Relaxed structures: I4/mmm MoSi2(110) on I4/mmm Bi2O2Te(101)

6 cells of MoSi2(110) on 4 of Bi2O2Te(101), with [3-3-1] along [010]; the film is strained by +1.7% and −1.8% in the plane and +0.1% along its normal. The learned potential PET-MAD placed the film on the substrate, for up to three pairs of terminations. DFT then relaxed up to 6 Å on each side of the interface, with the rest of the substrate held and the rest of the film rigid, and the same atoms of each slab alone.

The interface (48 Bi, 36 Mo, 48 O, 72 Si and 24 Te atoms), relaxed in r2SCAN+rVV10:
228
Lattice="-7.9593 0 0 0 -13.3053 0 0 0 50.4" pbc="T T F"
Bi -3.989 -11.806 7.659
Bi -0.01 -11.806 7.659
Bi -5.979 -5.154 7.659
Bi -1.999 -5.154 7.659
O -5.971 -10.66 7.915
O -1.991 -10.66 7.915
O -3.981 -4.007 7.915
O -0.001 -4.007 7.915
Te -3.979 -7.37 8.589
Te 0.001 -7.37 8.589
Te -5.969 -0.717 8.589
Te -1.989 -0.717 8.589
O -3.98 -11.046 9.705
O 0 -11.046 9.705
O -5.97 -4.393 9.705
O -1.99 -4.393 9.705
Bi -5.971 -9.888 9.936
Bi -1.991 -9.888 9.936
Bi -3.981 -3.235 9.936
Bi -0.002 -3.235 9.936
Bi -3.98 -12.829 11.255
Bi -0.001 -12.829 11.255
Bi -5.97 -6.176 11.255
Bi -1.99 -6.176 11.255
O -5.968 -11.606 11.564
O -1.988 -11.606 11.564
O -7.958 -4.953 11.564
O -3.978 -4.953 11.564
Te -3.98 -8.544 12.498
Te 0 -8.544 12.498
Te -5.97 -1.891 12.498
Te -1.99 -1.891 12.498
O -3.98 -12.168 13.447
O 0 -12.168 13.447
O -5.97 -5.515 13.447
O -1.99 -5.515 13.447
Bi -5.97 -10.995 13.815
Bi -1.99 -10.995 13.815
Bi -3.98 -4.343 13.815
Bi 0 -4.343 13.815
Bi -5.97 -7.283 14.978
Bi -1.99 -7.283 14.978
Bi -3.98 -0.63 14.978
Bi 0 -0.63 14.978
O -5.97 -12.763 15.346
O -1.99 -12.763 15.346
O -3.98 -6.11 15.346
O 0 -6.11 15.346
Te -3.98 -9.734 16.295
Te 0 -9.734 16.295
Te -5.97 -3.082 16.295
Te -1.99 -3.082 16.295
O -5.97 -6.705 17.244
O -1.99 -6.705 17.244
O -3.98 -0.053 17.244
O 0 -0.053 17.244
Bi -5.97 -12.185 17.612
Bi -1.99 -12.185 17.612
Bi -3.98 -5.533 17.612
Bi 0 -5.533 17.612
Bi -5.97 -8.473 18.776
Bi -1.99 -8.473 18.776
Bi -3.98 -1.821 18.776
Bi 0 -1.821 18.776
O -3.98 -7.301 19.143
O 0 -7.301 19.143
O -5.97 -0.648 19.143
O -1.99 -0.648 19.143
Te -3.98 -10.925 20.093
Te 0 -10.925 20.093
Te -5.97 -4.272 20.093
Te -1.99 -4.272 20.093
O -5.97 -7.896 21.042
O -1.99 -7.896 21.042
O -3.98 -1.243 21.042
O 0 -1.243 21.042
Bi -3.98 -6.723 21.41
Bi 0 -6.723 21.41
Bi -5.97 -0.07 21.41
Bi -1.99 -0.07 21.41
Bi -5.97 -9.664 22.573
Bi -1.99 -9.664 22.573
Bi -3.98 -3.011 22.573
Bi 0 -3.011 22.573
O -3.98 -8.491 22.941
O 0 -8.491 22.941
O -5.97 -1.838 22.941
O -1.99 -1.838 22.941
Te -3.983 -12.146 23.843
Te -1.987 -5.487 23.827
Te -0.006 -12.113 23.881
Te -5.961 -5.456 23.868
O -6.05 -8.968 24.806
O -2.013 -8.962 24.771
O -7.871 -2.323 24.787
O -3.96 -2.329 24.775
Bi -4 -7.887 25.091
Bi -0.08 -7.812 25.062
Bi -5.898 -1.179 25.065
Bi -1.964 -1.246 25.085
O -1.931 -3.098 26.244
O -4.032 -9.718 26.295
Bi -2.101 -10.672 26.533
Bi -6.066 -10.53 26.465
Bi -3.836 -4.048 26.518
Bi -7.88 -3.912 26.454
O -0.193 -9.521 26.555
O -5.767 -2.908 26.575
O -7.891 -2.281 27.84
O -6.042 -9.04 27.964
O -2.274 -9.511 28.331
O -3.668 -2.84 28.268
Te -1.421 -5.94 28.729
Te -4.664 -12.664 28.812
Bi -0.222 -8.756 28.804
Bi -4.153 -8.238 28.848
Bi -5.729 -2.18 28.771
Bi -1.749 -1.6 28.882
Te -0.293 -12.061 29.015
Te -5.639 -5.392 29.128
Si -7.42 -13.287 31.466
Si -6.223 -6.597 31.461
Si -2.274 -4.307 31.534
Mo -4.749 -13.196 31.572
Si -3.397 -10.988 31.586
Mo -0.749 -11.004 31.611
Si -6.069 -10.927 31.601
Si -7.379 -8.782 31.63
Si -2.167 -8.787 31.635
Mo -0.899 -6.558 31.593
Si -3.49 -6.542 31.644
Si -7.568 -4.322 31.62
Mo -4.848 -4.328 31.647
Si -6.227 -2.111 31.643
Si -2.134 -13.165 31.652
Mo -4.76 -8.767 31.663
Si -3.505 -2.171 31.676
Mo -0.916 -2.112 31.663
Si -5.441 -12.117 33.81
Si -0.152 -12.09 33.804
Si -4.138 -9.876 33.841
Si -1.464 -9.887 33.848
Si -5.452 -7.666 33.831
Si -0.179 -7.649 33.828
Si -1.498 -5.456 33.806
Mo -6.818 -5.449 33.834
Si -4.177 -5.425 33.829
Si -5.472 -3.237 33.848
Si -0.196 -3.219 33.849
Si -1.48 -1.025 33.85
Mo -2.803 -12.093 33.868
Mo -6.787 -9.882 33.864
Mo -2.806 -7.664 33.869
Mo -2.832 -3.231 33.889
Mo -6.785 -1.005 33.858
Si -4.147 -1.001 33.852
Si -7.449 -13.214 36.109
Mo -4.803 -13.207 36.114
Si -2.155 -13.2 36.112
Si -6.135 -10.985 36.105
Si -3.466 -10.998 36.115
Mo -0.819 -10.993 36.112
Si -7.447 -8.779 36.109
Mo -4.805 -8.773 36.112
Si -2.159 -8.766 36.113
Si -3.474 -6.564 36.109
Mo -0.827 -6.556 36.112
Si -6.149 -6.547 36.106
Si -7.452 -4.354 36.1
Mo -4.814 -4.343 36.116
Si -2.163 -4.337 36.112
Si -6.142 -2.112 36.106
Si -3.472 -2.13 36.114
Mo -0.823 -2.121 36.117
Si -5.464 -12.11 38.371
Mo -2.814 -12.103 38.37
Si -0.168 -12.094 38.371
Mo -6.794 -9.885 38.37
Si -4.148 -9.876 38.371
Si -1.484 -9.893 38.371
Si -5.464 -7.675 38.371
Mo -2.814 -7.668 38.37
Si -0.168 -7.659 38.371
Si -1.484 -5.458 38.371
Mo -6.794 -5.45 38.37
Si -4.148 -5.441 38.371
Si -5.464 -3.24 38.371
Mo -2.814 -3.232 38.37
Si -0.168 -3.224 38.371
Mo -6.794 -1.015 38.37
Si -4.148 -1.006 38.371
Si -1.484 -1.023 38.371
Si -7.448 -13.216 40.638
Mo -4.802 -13.211 40.599
Si -2.158 -13.204 40.639
Si -6.138 -10.986 40.639
Si -3.469 -10.999 40.638
Mo -0.822 -10.993 40.599
Si -7.448 -8.781 40.638
Mo -4.802 -8.776 40.599
Si -2.158 -8.769 40.639
Si -6.138 -6.551 40.639
Si -3.469 -6.564 40.638
Mo -0.822 -6.559 40.599
Si -7.448 -4.346 40.638
Mo -4.802 -4.341 40.599
Si -2.158 -4.334 40.639
Si -6.138 -2.116 40.639
Si -3.469 -2.129 40.638
Mo -0.822 -2.123 40.599
Mo -2.808 -12.1 42.786
Mo -6.787 -9.883 42.786
Mo -2.808 -7.665 42.786
Mo -6.787 -5.447 42.786
Mo -2.808 -3.23 42.786
Mo -6.787 -1.012 42.786
Si -5.432 -12.117 42.871
Si -0.185 -12.082 42.869
Si -4.164 -9.864 42.869
Si -1.453 -9.9 42.871
Si -5.432 -7.682 42.871
Si -0.185 -7.647 42.869
Si -1.453 -5.465 42.871
Si -4.164 -5.429 42.869
Si -5.432 -3.247 42.871
Si -0.185 -3.212 42.869
Si -4.164 -0.994 42.869
Si -1.453 -1.03 42.871

The strained slab of I4/mmm MoSi2(110) alone (36 Mo and 72 Si atoms), relaxed in r2SCAN+rVV10:
108
Lattice="-7.9593 0 0 0 -13.3053 0 0 0 25.6" pbc="T T F"
Si -6.149 -11.103 7.146
Si -3.392 -11.142 7.146
Si -7.371 -8.924 7.146
Si -2.169 -8.885 7.146
Si -6.149 -6.668 7.146
Si -3.392 -6.707 7.146
Si -7.371 -4.489 7.146
Si -2.169 -4.45 7.146
Si -3.392 -2.271 7.146
Si -6.149 -2.233 7.146
Si -7.371 -0.054 7.146
Si -2.169 -0.015 7.146
Mo -0.791 -11.122 7.226
Mo -4.77 -8.905 7.226
Mo -0.791 -6.687 7.226
Mo -4.77 -4.47 7.226
Mo -0.791 -2.252 7.226
Mo -4.77 -0.035 7.226
Si -5.419 -12.243 9.383
Mo -2.781 -12.231 9.423
Si -0.142 -12.219 9.383
Mo -6.76 -10.014 9.423
Si -4.121 -10.002 9.383
Si -1.44 -10.026 9.383
Si -5.419 -7.808 9.383
Mo -2.781 -7.796 9.423
Si -0.142 -7.784 9.383
Mo -6.76 -5.578 9.423
Si -4.121 -5.566 9.383
Si -1.44 -5.59 9.383
Si -5.419 -3.373 9.383
Mo -2.781 -3.361 9.423
Si -0.142 -3.349 9.383
Si -1.44 -1.155 9.383
Mo -6.76 -1.143 9.423
Si -4.121 -1.131 9.383
Si -6.104 -11.117 11.664
Si -3.437 -11.127 11.664
Mo -0.791 -11.122 11.667
Si -7.417 -8.91 11.664
Mo -4.771 -8.905 11.667
Si -2.124 -8.899 11.664
Si -6.104 -6.682 11.664
Si -3.437 -6.692 11.664
Mo -0.791 -6.687 11.667
Si -7.417 -4.475 11.664
Mo -4.771 -4.47 11.667
Si -2.124 -4.464 11.664
Si -3.437 -2.257 11.664
Mo -0.791 -2.252 11.667
Si -6.104 -2.247 11.664
Si -7.417 -0.04 11.664
Mo -4.771 -0.034 11.667
Si -2.124 -0.029 11.664
Si -5.43 -12.239 13.923
Mo -2.78 -12.231 13.922
Si -0.134 -12.222 13.923
Mo -6.76 -10.014 13.922
Si -4.114 -10.005 13.923
Si -1.45 -10.021 13.923
Si -5.43 -7.804 13.923
Mo -2.78 -7.796 13.922
Si -0.134 -7.787 13.923
Mo -6.76 -5.579 13.922
Si -4.114 -5.57 13.923
Si -1.45 -5.586 13.923
Si -5.43 -3.369 13.923
Mo -2.78 -3.361 13.922
Si -0.134 -3.352 13.923
Si -1.45 -1.151 13.923
Mo -6.76 -1.143 13.922
Si -4.114 -1.135 13.923
Si -6.104 -11.115 16.191
Si -3.435 -11.127 16.191
Mo -0.788 -11.122 16.151
Si -7.415 -8.91 16.191
Mo -4.768 -8.905 16.151
Si -2.124 -8.897 16.191
Si -6.104 -6.68 16.191
Si -3.435 -6.692 16.191
Mo -0.788 -6.687 16.151
Si -7.415 -4.475 16.191
Mo -4.768 -4.47 16.151
Si -2.124 -4.462 16.191
Si -3.435 -2.257 16.191
Mo -0.788 -2.252 16.151
Si -6.104 -2.245 16.191
Si -7.415 -0.04 16.191
Mo -4.768 -0.034 16.151
Si -2.124 -0.027 16.191
Mo -2.774 -12.229 18.339
Mo -6.754 -10.011 18.339
Mo -2.774 -7.794 18.339
Mo -6.754 -5.576 18.339
Mo -2.774 -3.359 18.339
Mo -6.754 -1.141 18.339
Si -5.399 -12.246 18.423
Si -0.151 -12.21 18.422
Si -4.131 -9.993 18.422
Si -1.419 -10.028 18.423
Si -5.399 -7.811 18.423
Si -0.151 -7.775 18.422
Si -4.131 -5.558 18.422
Si -1.419 -5.593 18.423
Si -5.399 -3.376 18.423
Si -0.151 -3.34 18.422
Si -1.419 -1.158 18.423
Si -4.131 -1.123 18.422
